Relaxed structures from a DFT study of these cases:
- the reaction Al(Me2amd)* + F* + H(Me2amd)(g) → Al(Me2amd)2* + HF(g) (Me2amd = N,N'-dimethylacetamidinate) at a top Al atom (originally bonded to 3 F and 3 O) on fluorinated α-Al2O3(0001), with 10.2 F per nm²
- the reaction Al(Me2amd)2* + F* → Al vacancy + AlF(Me2amd)2(g) (Me2amd = N,N'-dimethylacetamidinate) at a top Al atom (originally bonded to 3 F and 3 O) on fluorinated α-Al2O3(0001), with 10.2 F per nm²
- the reaction Al* + 3 F* → Al vacancy + AlF3(g) at a top Al atom (originally bonded to 3 F and 3 O) on fluorinated α-Al2O3(0001), with 10.2 F per nm²
- the reaction Al* + 3 F* + 2 H(Me2amd)(g) → Al vacancy + AlF(Me2amd)2(g) + 2 HF(g) (Me2amd = N,N'-dimethylacetamidinate) at a top Al atom (originally bonded to 3 F and 3 O) on fluorinated α-Al2O3(0001), with 10.2 F per nm²
- a top Al atom (originally bonded to 3 F and 3 O) carrying 1 Me2amd (the surface has 1 F fewer; Me2amd = N,N'-dimethylacetamidinate) on fluorinated α-Al2O3(0001), with 10.2 F per nm²
- a top Al atom (originally bonded to 3 F and 3 O) carrying 2 Me2amd (the surface has 2 F fewer; Me2amd = N,N'-dimethylacetamidinate) on fluorinated α-Al2O3(0001), with 10.2 F per nm²

They can include metastable forms and reference structures, such as a clean host or a free molecule. Learned potentials proposed many of the starting structures, and made any amorphous part.

A slab (Al56C8F26H18N4O70), relaxed in r2SCAN+rVV10 with the first 42 atoms held:
182
Lattice="12.5758 0 0 -6.2879 10.891 0 0 0 30" pbc="T T F"
F 8.126 1.446 6.001
F 3.639 3.002 6.001
F -0.848 4.56 6
F 7.23 6.113 6.001
F 2.74 7.672 6
F -1.755 9.225 6
F 6.331 10.783 6
Al 0.031 0.167 7.603
Al 8.114 1.724 7.604
Al 3.624 3.28 7.603
Al -0.867 4.836 7.604
Al 7.217 6.391 7.604
Al 2.726 7.947 7.604
Al -1.766 9.503 7.603
F 8.436 0.029 8.319
F 3.944 1.584 8.319
F -0.547 3.14 8.318
F 7.538 4.697 8.318
F 3.046 6.253 8.318
F -1.445 7.808 8.318
F 6.639 9.364 8.318
O 11.106 0.622 8.385
O 1.325 1.072 8.357
O 6.614 2.178 8.385
O 9.409 2.628 8.357
O 2.123 3.734 8.385
O 4.918 4.184 8.357
O -2.368 5.29 8.385
O 0.427 5.74 8.357
O 5.716 6.846 8.385
O -4.065 7.295 8.357
O 1.225 8.402 8.385
O 4.02 8.852 8.357
O -3.267 9.957 8.384
O -0.472 10.407 8.357
Al 5.508 1.033 9.221
Al 1.017 2.589 9.221
Al 9.102 4.145 9.221
Al 4.61 5.701 9.221
Al 0.118 7.257 9.221
Al -4.372 8.813 9.221
Al 3.712 10.369 9.221
Al 2.659 0.476 9.536
Al 10.749 2.025 9.542
Al 6.254 3.581 9.55
Al 1.767 5.137 9.542
Al -2.73 6.689 9.543
Al 5.364 8.249 9.542
Al 0.869 9.809 9.536
O 4.283 0.125 10.441
O 6.82 0.526 10.482
O 9.613 0.899 10.465
O -0.207 1.671 10.455
O 2.322 2.093 10.479
O 5.115 2.461 10.479
O 7.88 3.219 10.478
O 10.402 3.637 10.494
O 0.628 4.019 10.466
O 3.388 4.788 10.466
O 5.92 5.195 10.484
O 8.715 5.561 10.478
O -1.097 6.329 10.472
O 1.422 6.756 10.502
O 4.227 7.131 10.479
O 6.992 7.877 10.465
O -3.064 8.295 10.474
O -0.265 8.682 10.471
O 2.496 9.435 10.478
O 5.012 9.858 10.49
O -4.76 10.233 10.455
Al 0.022 0.015 11.3
Al 8.099 1.565 11.301
Al 3.594 3.131 11.32
Al -0.884 4.672 11.298
Al 7.205 6.223 11.304
Al 2.721 7.783 11.311
Al -1.801 9.361 11.254
Al 5.332 1.073 11.824
Al 0.895 2.596 11.808
Al 8.964 4.136 11.842
Al 4.485 5.691 11.82
Al -0.01 7.239 11.824
Al -4.497 8.801 11.815
Al 3.611 10.365 11.809
O 8.382 0.118 12.63
O 11.166 0.498 12.637
O 1.088 0.958 12.606
O -0.62 3.257 12.642
O 2.182 3.623 12.63
O 4.7 4.053 12.63
O 5.773 6.728 12.626
O -1.506 7.916 12.639
O 6.555 9.461 12.595
O -3.196 9.836 12.588
O -0.739 10.297 12.583
O 3.833 1.672 12.669
O 6.668 2.031 12.657
O 9.191 2.468 12.666
O 7.459 4.784 12.692
O -2.312 5.184 12.654
O 0.22 5.596 12.665
O 2.973 6.378 12.664
O 8.311 7.142 12.663
O 1.284 8.304 12.661
O 3.774 8.725 12.715
Al 0.842 9.937 13.358
Al 5.461 8.342 13.545
Al 2.621 0.533 13.628
Al 10.838 2.11 13.551
Al 1.863 5.215 13.571
Al -2.617 6.805 13.608
Al 6.281 3.641 13.662
Al -1.897 9.331 13.832
Al 7.944 1.525 13.92
Al 3.535 3.079 13.924
Al -0.995 4.67 13.896
Al 7.095 6.224 13.896
Al 2.565 7.784 13.946
Al 6.275 10.877 13.918
O 6.985 0.254 14.729
F 5.082 2.719 14.744
O 10.477 3.518 14.733
O 6.78 7.748 14.739
O -2.968 8.222 14.745
F -0.304 8.937 14.668
O 5.124 9.722 14.72
O -4.773 10.416 14.738
F -2.223 10.828 14.682
F 9.56 0.971 14.836
O -0.446 1.513 14.758
O 2.399 1.991 14.765
O 7.686 3.039 14.805
F 0.565 4.072 14.812
O 3.181 4.629 14.758
O 5.997 5.117 14.779
O -1.279 6.193 14.799
O 1.504 6.607 14.776
F 4.145 7.232 14.837
F 8.66 5.671 14.863
O 2.292 9.249 15.033
Al -4.528 8.798 15.376
Al 0.876 2.371 15.508
Al 8.98 3.976 15.484
Al 4.468 5.534 15.493
Al 3.696 10.221 15.491
Al 0.095 6.661 15.826
Al 0.812 10.008 16.101
H 4.217 0.826 16.918
H 6.418 1.566 16.942
F 0.069 5.514 17.043
N 0.435 8.234 17.004
F 9.001 4.089 17.134
F 4.382 5.812 17.118
F -4.507 8.767 17.053
N -0.893 10.011 17.145
F 0.827 2.413 17.154
N 8.034 0.29 17.346
H 5.769 9.497 17.34
N 3.903 10.434 17.301
H -2.97 10.279 17.433
C -2.034 10.828 17.54
H 2.272 7.335 17.552
C -0.734 8.806 17.57
C 7.143 1.4 17.737
C 9.245 0.277 17.892
H 7.696 2.33 17.86
C 5.211 10.218 17.932
H 12.084 0.249 17.985
C 1.398 7.762 18.046
H -2.66 8.143 18.136
C -1.628 8.067 18.494
H 4.357 0.236 18.587
H -1.339 7.02 18.57
H 6.601 1.177 18.661
H 9.836 2.126 18.736
H 0.963 6.989 18.676
H 1.72 8.609 18.658
H 5.099 9.797 18.933
C 9.565 1.122 19.082
H -1.603 8.524 19.488
H 10.411 0.725 19.634
H 8.708 1.222 19.744

A slab (Al56C8F26H18N4O70), relaxed in r2SCAN+rVV10 with the first 42 atoms held:
182
Lattice="12.5758 0 0 -6.2879 10.891 0 0 0 30" pbc="T T F"
F 8.126 1.446 6.001
F 3.639 3.002 6.001
F -0.848 4.56 6
F 7.23 6.113 6.001
F 2.74 7.672 6
F -1.755 9.225 6
F 6.331 10.783 6
Al 0.031 0.167 7.603
Al 8.114 1.724 7.604
Al 3.624 3.28 7.603
Al -0.867 4.836 7.604
Al 7.217 6.391 7.604
Al 2.726 7.947 7.604
Al -1.766 9.503 7.603
F 8.436 0.029 8.319
F 3.944 1.584 8.319
F -0.547 3.14 8.318
F 7.538 4.697 8.318
F 3.046 6.253 8.318
F -1.445 7.808 8.318
F 6.639 9.364 8.318
O 11.106 0.622 8.385
O 1.325 1.072 8.357
O 6.614 2.178 8.385
O 9.409 2.628 8.357
O 2.123 3.734 8.385
O 4.918 4.184 8.357
O -2.368 5.29 8.385
O 0.427 5.74 8.357
O 5.716 6.846 8.385
O -4.065 7.295 8.357
O 1.225 8.402 8.385
O 4.02 8.852 8.357
O -3.267 9.957 8.384
O -0.472 10.407 8.357
Al 5.508 1.033 9.221
Al 1.017 2.589 9.221
Al 9.102 4.145 9.221
Al 4.61 5.701 9.221
Al 0.118 7.257 9.221
Al -4.372 8.813 9.221
Al 3.712 10.369 9.221
Al 2.664 0.472 9.546
Al 10.749 2.026 9.537
Al 1.769 5.137 9.54
Al -2.73 6.692 9.539
Al 5.362 8.252 9.539
Al 0.867 9.808 9.543
Al 6.249 3.579 9.551
O 4.299 0.108 10.474
O 6.813 0.52 10.496
O 9.609 0.901 10.466
O -0.206 1.673 10.454
O 2.328 2.089 10.482
O 5.118 2.452 10.483
O 7.875 3.22 10.473
O 10.402 3.635 10.481
O 0.629 4.019 10.463
O 3.388 4.781 10.467
O 5.916 5.195 10.485
O 8.707 5.565 10.468
O -1.097 6.335 10.465
O 1.425 6.755 10.495
O 4.223 7.126 10.468
O 6.988 7.886 10.46
O -3.062 8.297 10.48
O -0.266 8.685 10.477
O 2.493 9.443 10.473
O 5.014 9.864 10.483
O -4.758 10.236 10.462
Al 0.015 0.02 11.305
Al 8.095 1.563 11.29
Al 3.606 3.12 11.321
Al -0.89 4.675 11.277
Al 7.197 6.234 11.295
Al 2.72 7.791 11.294
Al -1.789 9.345 11.286
Al 0.898 2.595 11.806
Al 8.948 4.145 11.823
Al 4.481 5.692 11.814
Al 0 7.25 11.816
Al -4.498 8.82 11.814
Al 3.598 10.369 11.81
Al 5.354 1.035 11.864
O 11.163 0.503 12.629
O 1.089 0.962 12.61
O 9.184 2.488 12.645
O -0.62 3.256 12.632
O 2.178 3.622 12.638
O 4.692 4.056 12.635
O -2.324 5.181 12.611
O 5.761 6.74 12.623
O 8.293 7.155 12.642
O -1.5 7.915 12.649
O 6.553 9.472 12.602
O -3.177 9.842 12.599
O 8.373 0.137 12.654
O 3.844 1.665 12.687
O 6.663 2.052 12.663
O 7.446 4.798 12.679
O 0.215 5.595 12.653
O 2.97 6.366 12.659
O 1.278 8.296 12.653
O 3.797 8.711 12.662
O -0.671 10.275 12.719
Al 10.834 2.112 13.539
Al 5.45 8.363 13.546
Al 2.62 0.533 13.642
Al 1.845 5.218 13.574
Al -2.664 6.803 13.562
Al 0.966 9.908 13.561
Al 6.27 3.666 13.657
Al 7.967 1.592 13.879
Al 3.529 3.09 13.924
Al -1.006 4.663 13.855
Al 7.07 6.248 13.887
Al 2.591 7.766 13.895
Al -1.891 9.33 13.864
Al 6.264 10.882 13.93
O 10.473 3.525 14.706
O -1.348 6.165 14.728
O 1.464 6.642 14.75
O 6.766 7.77 14.739
O -2.994 8.214 14.725
O 5.075 9.749 14.729
O -4.784 10.424 14.742
F -2.234 10.815 14.73
O 7.035 0.363 14.829
F 9.568 1.044 14.756
O -0.447 1.529 14.752
O 2.394 2.003 14.771
F 5.077 2.739 14.759
O 7.688 3.085 14.806
F 0.541 4.108 14.837
O 3.162 4.643 14.763
O 5.983 5.134 14.772
F 8.643 5.703 14.806
F 4.13 7.231 14.846
O 2.299 9.273 14.809
F -0.365 8.768 14.886
Al -4.531 8.81 15.399
Al 3.591 10.271 15.414
Al 0.867 2.393 15.493
Al 8.995 4.032 15.453
Al 4.457 5.54 15.499
Al -0.065 7.042 15.488
Al 6.895 0.207 16.548
H 3.783 1.463 16.854
F 0.793 2.521 17.137
F 9.118 4.32 17.074
F 4.418 5.771 17.131
F -0.202 6.927 17.125
F -4.496 8.828 17.07
N 3.704 10.78 17.195
H 5.132 9.239 17.318
N 5.243 0.098 17.403
H -3.154 10.822 17.431
N 8.151 1.276 17.468
C 3.925 0.67 17.583
H 6.635 2.715 17.637
N 0.6 9.542 17.622
H 2.167 8.167 17.669
H 5.786 10.821 17.721
C 9.371 0.898 17.832
C 4.905 10.182 17.819
C -0.632 9.878 18.029
C 7.444 2.31 18.247
C 1.499 8.685 18.358
H 8.085 3.141 18.518
H -2.414 8.863 18.497
H 3.811 1.096 18.585
H 10.072 2.684 18.708
H 0.969 7.921 18.923
H 4.73 9.956 18.871
C 10.053 1.62 18.952
C -1.481 9.141 18.998
H 2.12 9.271 19.047
H 11.074 1.29 19.101
H 7.002 1.871 19.147
H -0.998 8.24 19.362
H -1.75 9.789 19.835
H 9.493 1.51 19.883

A slab (Al56C8F26H18N4O70), relaxed in r2SCAN+rVV10 with the first 42 atoms held:
182
Lattice="12.5758 0 0 -6.2879 10.891 0 0 0 30" pbc="T T F"
F 8.126 1.446 6.001
F 3.639 3.002 6.001
F -0.848 4.56 6
F 7.23 6.113 6.001
F 2.74 7.672 6
F -1.755 9.225 6
F 6.331 10.783 6
Al 0.031 0.167 7.603
Al 8.114 1.724 7.604
Al 3.624 3.28 7.603
Al -0.867 4.836 7.604
Al 7.217 6.391 7.604
Al 2.726 7.947 7.604
Al -1.766 9.503 7.603
F 8.436 0.029 8.319
F 3.944 1.584 8.319
F -0.547 3.14 8.318
F 7.538 4.697 8.318
F 3.046 6.253 8.318
F -1.445 7.808 8.318
F 6.639 9.364 8.318
O 11.106 0.622 8.385
O 1.325 1.072 8.357
O 6.614 2.178 8.385
O 9.409 2.628 8.357
O 2.123 3.734 8.385
O 4.918 4.184 8.357
O -2.368 5.29 8.385
O 0.427 5.74 8.357
O 5.716 6.846 8.385
O -4.065 7.295 8.357
O 1.225 8.402 8.385
O 4.02 8.852 8.357
O -3.267 9.957 8.384
O -0.472 10.407 8.357
Al 5.508 1.033 9.221
Al 1.017 2.589 9.221
Al 9.102 4.145 9.221
Al 4.61 5.701 9.221
Al 0.118 7.257 9.221
Al -4.372 8.813 9.221
Al 3.712 10.369 9.221
Al 2.666 0.474 9.546
Al 10.75 2.025 9.54
Al 1.769 5.134 9.539
Al -2.731 6.694 9.538
Al 5.364 8.252 9.537
Al 0.865 9.809 9.54
Al 6.25 3.579 9.551
O 4.3 0.111 10.472
O 6.817 0.518 10.498
O 9.613 0.907 10.476
O -0.206 1.673 10.463
O 2.326 2.086 10.484
O 5.124 2.452 10.486
O 7.878 3.222 10.474
O 10.404 3.64 10.489
O 0.625 4.015 10.468
O 3.391 4.78 10.46
O 5.919 5.197 10.478
O 8.712 5.568 10.474
O -1.106 6.331 10.471
O 1.42 6.747 10.481
O 4.224 7.127 10.458
O 6.99 7.889 10.459
O -3.062 8.299 10.483
O -0.275 8.683 10.472
O 2.495 9.448 10.464
O 5.017 9.869 10.486
O -4.752 10.238 10.465
Al 0.028 0.016 11.313
Al 8.086 1.566 11.307
Al 3.605 3.12 11.324
Al -0.888 4.672 11.286
Al 7.192 6.238 11.295
Al 2.716 7.787 11.27
Al -1.794 9.352 11.288
Al 0.9 2.594 11.818
Al 8.94 4.161 11.822
Al 4.484 5.688 11.81
Al -0.016 7.242 11.804
Al -4.493 8.819 11.818
Al 3.612 10.366 11.803
Al 5.365 1.049 11.868
O 11.185 0.507 12.639
O 1.073 0.966 12.634
O 9.198 2.513 12.646
O 2.183 3.629 12.619
O 4.699 4.054 12.624
O 0.199 5.592 12.646
O 2.968 6.366 12.633
O 5.761 6.743 12.613
O 8.299 7.155 12.645
O 1.275 8.285 12.594
O 3.801 8.71 12.641
O 6.562 9.476 12.603
O -3.175 9.841 12.608
O 8.403 0.149 12.658
O 3.848 1.665 12.682
O 6.701 2.036 12.677
O -0.63 3.245 12.663
O 7.436 4.801 12.667
O -2.328 5.162 12.661
O -1.503 7.908 12.666
O -0.671 10.279 12.71
Al 10.79 2.08 13.479
Al 5.453 8.372 13.543
Al 0.966 9.893 13.485
Al 1.85 5.217 13.556
Al -2.67 6.796 13.584
Al 2.619 0.548 13.66
Al 6.272 3.65 13.654
Al 2.591 7.766 13.849
Al 8.08 1.605 13.935
Al 3.532 3.087 13.931
Al -0.994 4.662 13.88
Al 7.064 6.237 13.877
Al -1.898 9.338 13.876
Al 12.563 0.013 13.963
F 7.016 0.387 14.718
O 2.36 2.012 14.726
F 5.081 2.735 14.74
O 3.172 4.658 14.739
O 1.472 6.653 14.713
O 6.764 7.76 14.729
O 2.222 9.28 14.703
O 5.074 9.759 14.711
F -2.233 10.82 14.743
O 7.674 3.112 14.797
O 10.493 3.49 14.807
F 0.583 4.176 14.789
O 5.979 5.136 14.772
F 8.643 5.678 14.783
O -1.328 6.164 14.781
F 4.119 7.25 14.817
O -2.995 8.209 14.751
F -0.358 8.815 14.848
O -4.78 10.418 14.753
O 9.663 1.092 14.905
O -0.383 1.593 14.877
Al 3.525 10.23 15.344
Al -4.552 8.803 15.396
Al 4.452 5.555 15.494
Al -0.028 7.108 15.453
Al 8.946 4.002 15.582
Al 1.035 2.614 15.713
Al 10.854 1.94 16.166
F -0.489 3.039 16.823
H 0.928 0.61 16.943
H -2.773 6.931 16.887
H 7.932 1.159 16.972
N 9.328 2.722 17.135
F 1.927 3.086 17.052
F 4.445 5.869 17.114
F -0.048 7.285 17.097
F -4.6 8.776 17.07
N 9.378 4.929 17.235
H 1.453 9.209 17.171
N 3.376 9.999 17.18
N 11.445 0.497 17.388
C 8.282 1.86 17.725
C -2.929 6.268 17.732
C 0.268 0.613 17.821
H 2.662 8.072 17.762
C 2.36 9.123 17.762
C 9.594 3.855 17.915
C 4.46 10.361 17.861
H 7.425 2.465 18.035
H -3.795 6.638 18.284
H 0.45 1.521 18.393
H -2.039 6.292 18.359
H -5.687 10.635 18.38
H 8.65 1.289 18.581
H 5.665 8.867 18.75
H 2.114 9.42 18.784
C 4.9 9.585 19.064
C 10.101 3.787 19.306
H -1.39 3.934 19.267
H 4.078 9.016 19.486
H 9.908 2.812 19.747
H 5.332 10.227 19.829
H 9.678 4.574 19.929

A slab (Al56C8F26H18N4O70), relaxed in r2SCAN+rVV10 with the first 42 atoms held:
182
Lattice="12.5758 0 0 -6.2879 10.891 0 0 0 30" pbc="T T F"
F 8.126 1.446 6.001
F 3.639 3.002 6.001
F -0.848 4.56 6
F 7.23 6.113 6.001
F 2.74 7.672 6
F -1.755 9.225 6
F 6.331 10.783 6
Al 0.031 0.167 7.603
Al 8.114 1.724 7.604
Al 3.624 3.28 7.603
Al -0.867 4.836 7.604
Al 7.217 6.391 7.604
Al 2.726 7.947 7.604
Al -1.766 9.503 7.603
F 8.436 0.029 8.319
F 3.944 1.584 8.319
F -0.547 3.14 8.318
F 7.538 4.697 8.318
F 3.046 6.253 8.318
F -1.445 7.808 8.318
F 6.639 9.364 8.318
O 11.106 0.622 8.385
O 1.325 1.072 8.357
O 6.614 2.178 8.385
O 9.409 2.628 8.357
O 2.123 3.734 8.385
O 4.918 4.184 8.357
O -2.368 5.29 8.385
O 0.427 5.74 8.357
O 5.716 6.846 8.385
O -4.065 7.295 8.357
O 1.225 8.402 8.385
O 4.02 8.852 8.357
O -3.267 9.957 8.384
O -0.472 10.407 8.357
Al 5.508 1.033 9.221
Al 1.017 2.589 9.221
Al 9.102 4.145 9.221
Al 4.61 5.701 9.221
Al 0.118 7.257 9.221
Al -4.372 8.813 9.221
Al 3.712 10.369 9.221
Al 2.665 0.473 9.546
Al 10.751 2.026 9.54
Al 6.25 3.581 9.547
Al 1.767 5.135 9.542
Al -2.729 6.693 9.538
Al 5.364 8.252 9.54
Al 0.867 9.809 9.541
O 4.298 0.11 10.472
O 6.813 0.523 10.49
O 9.615 0.902 10.47
O -0.204 1.669 10.464
O 2.323 2.083 10.486
O 5.119 2.454 10.483
O 7.871 3.229 10.458
O 10.408 3.639 10.479
O 0.622 4.015 10.47
O 3.39 4.784 10.46
O 5.916 5.199 10.482
O 8.711 5.57 10.47
O -1.098 6.334 10.467
O 1.424 6.749 10.491
O 4.226 7.128 10.468
O 6.992 7.888 10.461
O -3.06 8.301 10.483
O -0.267 8.684 10.477
O 2.497 9.441 10.464
O 5.016 9.868 10.491
O -4.753 10.241 10.47
Al 0.022 0.019 11.318
Al 8.087 1.573 11.289
Al 3.6 3.123 11.312
Al -0.895 4.671 11.287
Al 7.196 6.235 11.299
Al 2.719 7.788 11.285
Al -1.787 9.351 11.287
Al 0.887 2.596 11.824
Al 8.947 4.166 11.816
Al 4.488 5.689 11.812
Al -0.009 7.239 11.809
Al -4.484 8.815 11.815
Al 3.607 10.373 11.802
Al 5.36 1.047 11.862
O 8.368 0.125 12.622
O 9.165 2.519 12.596
O 2.191 3.631 12.611
O 4.699 4.055 12.629
O -2.305 5.179 12.622
O 5.773 6.736 12.623
O 8.308 7.153 12.648
O 1.281 8.278 12.625
O 6.572 9.47 12.6
O -3.174 9.843 12.609
O 11.19 0.509 12.656
O 1.065 0.975 12.664
O 3.845 1.662 12.683
O 6.679 2.043 12.672
O -0.627 3.212 12.682
O 7.444 4.799 12.667
O 0.215 5.584 12.651
O 2.979 6.362 12.655
O -1.498 7.908 12.664
O 3.801 8.71 12.658
O -0.677 10.276 12.703
Al 10.713 2.088 13.547
Al 5.476 8.349 13.532
Al 0.957 9.885 13.499
Al 1.851 5.209 13.571
Al -2.656 6.784 13.589
Al 2.624 0.55 13.655
Al 6.282 3.653 13.66
Al 8.045 1.6 13.895
Al 3.538 3.099 13.901
Al -0.977 4.658 13.868
Al 7.102 6.226 13.892
Al 2.603 7.765 13.883
Al -1.894 9.335 13.869
Al 6.277 10.872 13.959
F 6.985 0.376 14.699
O 9.592 1.113 14.716
O 2.365 2.044 14.727
F 5.072 2.738 14.747
O 10.5 3.538 14.709
O 1.483 6.644 14.737
O 6.79 7.752 14.741
O 5.093 9.712 14.698
O -4.764 10.421 14.745
F -2.227 10.823 14.745
O 7.671 3.091 14.813
F 0.624 4.111 14.785
O 3.172 4.641 14.766
O 5.993 5.134 14.77
F 8.672 5.657 14.785
O -1.303 6.169 14.772
O -2.977 8.207 14.755
F -0.339 8.823 14.836
O 2.248 9.287 14.768
F 4.128 7.229 14.858
O -0.445 1.435 15.072
Al 3.562 10.333 15.182
Al -4.53 8.812 15.4
Al 4.47 5.542 15.489
Al -0.021 7.117 15.464
Al 9.023 3.886 15.566
Al 0.959 2.446 15.686
Al 11.113 1.641 16.654
F -0.431 3.166 16.759
F 3.926 10.854 16.81
H 8.021 1.114 16.927
H 3.467 2.727 16.941
H -2.708 6.783 16.905
H 3.631 0.987 17.113
F 4.438 5.678 17.136
F -0.065 7.297 17.106
F -4.531 8.854 17.076
N 9.502 2.599 17.173
N 9.318 4.815 17.246
N 1.654 1.761 17.316
C 3.105 1.865 17.497
C 8.322 1.842 17.675
C -3.203 6.197 17.677
H 7.479 2.522 17.821
H 8.358 6.582 17.78
C 9.679 3.787 17.928
N -0.381 0.949 18.092
C 0.955 1.02 18.168
H 3.363 2.023 18.545
H 8.524 1.317 18.612
H -2.658 6.321 18.611
H -3.617 10.849 18.879
H 5.309 9.993 18.986
C 11.51 0.183 19.134
H 10.449 0.422 19.113
C 1.677 0.228 19.221
H -1.284 3.475 19.22
C 10.233 3.742 19.3
H -5.141 10.198 19.441
H -2.436 4.684 19.832
H 9.744 2.949 19.868
H 11.881 0.434 20.129
H 1.773 0.806 20.145

A slab (Al56C8F26H18N4O70), relaxed in r2SCAN+rVV10 with the first 42 atoms held:
182
Lattice="12.5758 0 0 -6.2879 10.891 0 0 0 30" pbc="T T F"
F 8.126 1.446 6.001
F 3.639 3.002 6.001
F -0.848 4.56 6
F 7.23 6.113 6.001
F 2.74 7.672 6
F -1.755 9.225 6
F 6.331 10.783 6
Al 0.031 0.167 7.603
Al 8.114 1.724 7.604
Al 3.624 3.28 7.603
Al -0.867 4.836 7.604
Al 7.217 6.391 7.604
Al 2.726 7.947 7.604
Al -1.766 9.503 7.603
F 8.436 0.029 8.319
F 3.944 1.584 8.319
F -0.547 3.14 8.318
F 7.538 4.697 8.318
F 3.046 6.253 8.318
F -1.445 7.808 8.318
F 6.639 9.364 8.318
O 11.106 0.622 8.385
O 1.325 1.072 8.357
O 6.614 2.178 8.385
O 9.409 2.628 8.357
O 2.123 3.734 8.385
O 4.918 4.184 8.357
O -2.368 5.29 8.385
O 0.427 5.74 8.357
O 5.716 6.846 8.385
O -4.065 7.295 8.357
O 1.225 8.402 8.385
O 4.02 8.852 8.357
O -3.267 9.957 8.384
O -0.472 10.407 8.357
Al 5.508 1.033 9.221
Al 1.017 2.589 9.221
Al 9.102 4.145 9.221
Al 4.61 5.701 9.221
Al 0.118 7.257 9.221
Al -4.372 8.813 9.221
Al 3.712 10.369 9.221
Al 2.666 0.474 9.546
Al 10.75 2.025 9.54
Al 1.769 5.134 9.539
Al -2.731 6.694 9.538
Al 5.364 8.252 9.537
Al 0.865 9.809 9.54
Al 6.25 3.579 9.551
O 4.3 0.111 10.472
O 6.817 0.518 10.497
O 9.613 0.907 10.476
O -0.206 1.673 10.463
O 2.326 2.086 10.484
O 5.124 2.452 10.486
O 7.878 3.222 10.474
O 10.404 3.64 10.489
O 0.625 4.015 10.468
O 3.391 4.78 10.46
O 5.919 5.198 10.478
O 8.712 5.568 10.474
O -1.106 6.331 10.471
O 1.42 6.747 10.481
O 4.224 7.127 10.458
O 6.99 7.889 10.459
O -3.062 8.299 10.483
O -0.275 8.683 10.472
O 2.495 9.448 10.463
O 5.017 9.869 10.486
O -4.752 10.238 10.465
Al 0.028 0.016 11.313
Al 8.086 1.566 11.307
Al 3.605 3.121 11.324
Al -0.888 4.672 11.286
Al 7.192 6.237 11.295
Al 2.715 7.787 11.27
Al -1.794 9.353 11.288
Al 0.9 2.594 11.818
Al 8.94 4.161 11.822
Al 4.484 5.688 11.81
Al -0.016 7.242 11.804
Al -4.493 8.819 11.818
Al 3.612 10.366 11.803
Al 5.364 1.049 11.868
O 11.185 0.507 12.639
O 1.073 0.966 12.634
O 9.197 2.513 12.646
O 2.183 3.629 12.619
O 4.699 4.054 12.624
O 0.199 5.592 12.646
O 2.968 6.366 12.632
O 5.761 6.743 12.613
O 8.299 7.155 12.645
O 1.275 8.285 12.594
O 3.801 8.71 12.641
O 6.562 9.476 12.602
O -3.175 9.841 12.608
O 8.403 0.149 12.658
O 3.848 1.665 12.682
O 6.701 2.036 12.677
O -0.63 3.245 12.663
O 7.436 4.801 12.667
O -2.328 5.162 12.661
O -1.503 7.908 12.666
O -0.671 10.279 12.71
Al 10.79 2.08 13.479
Al 5.454 8.372 13.543
Al 0.966 9.892 13.485
Al 1.85 5.217 13.556
Al -2.67 6.797 13.584
Al 2.619 0.548 13.66
Al 6.272 3.65 13.654
Al 2.591 7.766 13.849
Al 8.08 1.605 13.935
Al 3.532 3.087 13.931
Al -0.995 4.662 13.88
Al 7.064 6.237 13.877
Al -1.898 9.338 13.876
Al 12.564 0.013 13.963
F 7.016 0.387 14.718
O 2.36 2.012 14.726
F 5.081 2.735 14.74
O 3.172 4.658 14.739
O 1.472 6.653 14.713
O 6.764 7.76 14.729
O 2.222 9.28 14.703
O 5.075 9.759 14.711
F -2.233 10.82 14.743
O 7.674 3.112 14.797
O 10.493 3.49 14.808
F 0.583 4.176 14.789
O 5.979 5.136 14.772
F 8.643 5.678 14.783
O -1.328 6.164 14.781
F 4.119 7.251 14.817
O -2.995 8.209 14.751
F -0.358 8.815 14.848
O -4.78 10.418 14.753
O 9.663 1.092 14.905
O -0.383 1.593 14.877
Al 3.526 10.229 15.344
Al -4.552 8.803 15.396
Al 4.452 5.555 15.494
Al -0.028 7.109 15.453
Al 8.946 4.003 15.582
Al 1.035 2.614 15.713
Al 10.854 1.939 16.165
F -0.489 3.039 16.824
H 0.928 0.611 16.942
H -2.772 6.931 16.892
H 7.935 1.155 16.975
N 9.328 2.721 17.135
F 1.927 3.087 17.051
F 4.444 5.87 17.114
F -0.049 7.286 17.097
F -4.6 8.776 17.07
N 9.378 4.928 17.235
H 1.454 9.207 17.172
N 3.377 9.998 17.18
N 11.446 0.496 17.387
C 8.283 1.859 17.726
C -2.931 6.266 17.735
C 0.269 0.613 17.821
H 2.665 8.069 17.759
C 2.362 9.121 17.762
C 9.595 3.854 17.915
C 4.462 10.359 17.86
H 7.425 2.463 18.035
H -3.798 6.634 18.286
H 0.45 1.521 18.393
H -2.042 6.288 18.365
H -5.686 10.635 18.378
H 8.652 1.291 18.584
H 5.667 8.865 18.747
H 2.117 9.416 18.784
C 4.903 9.583 19.062
C 10.102 3.787 19.306
H -1.399 3.994 19.278
H 4.08 9.014 19.485
H 9.958 2.796 19.729
H 5.336 10.224 19.827
H 9.633 4.54 19.94
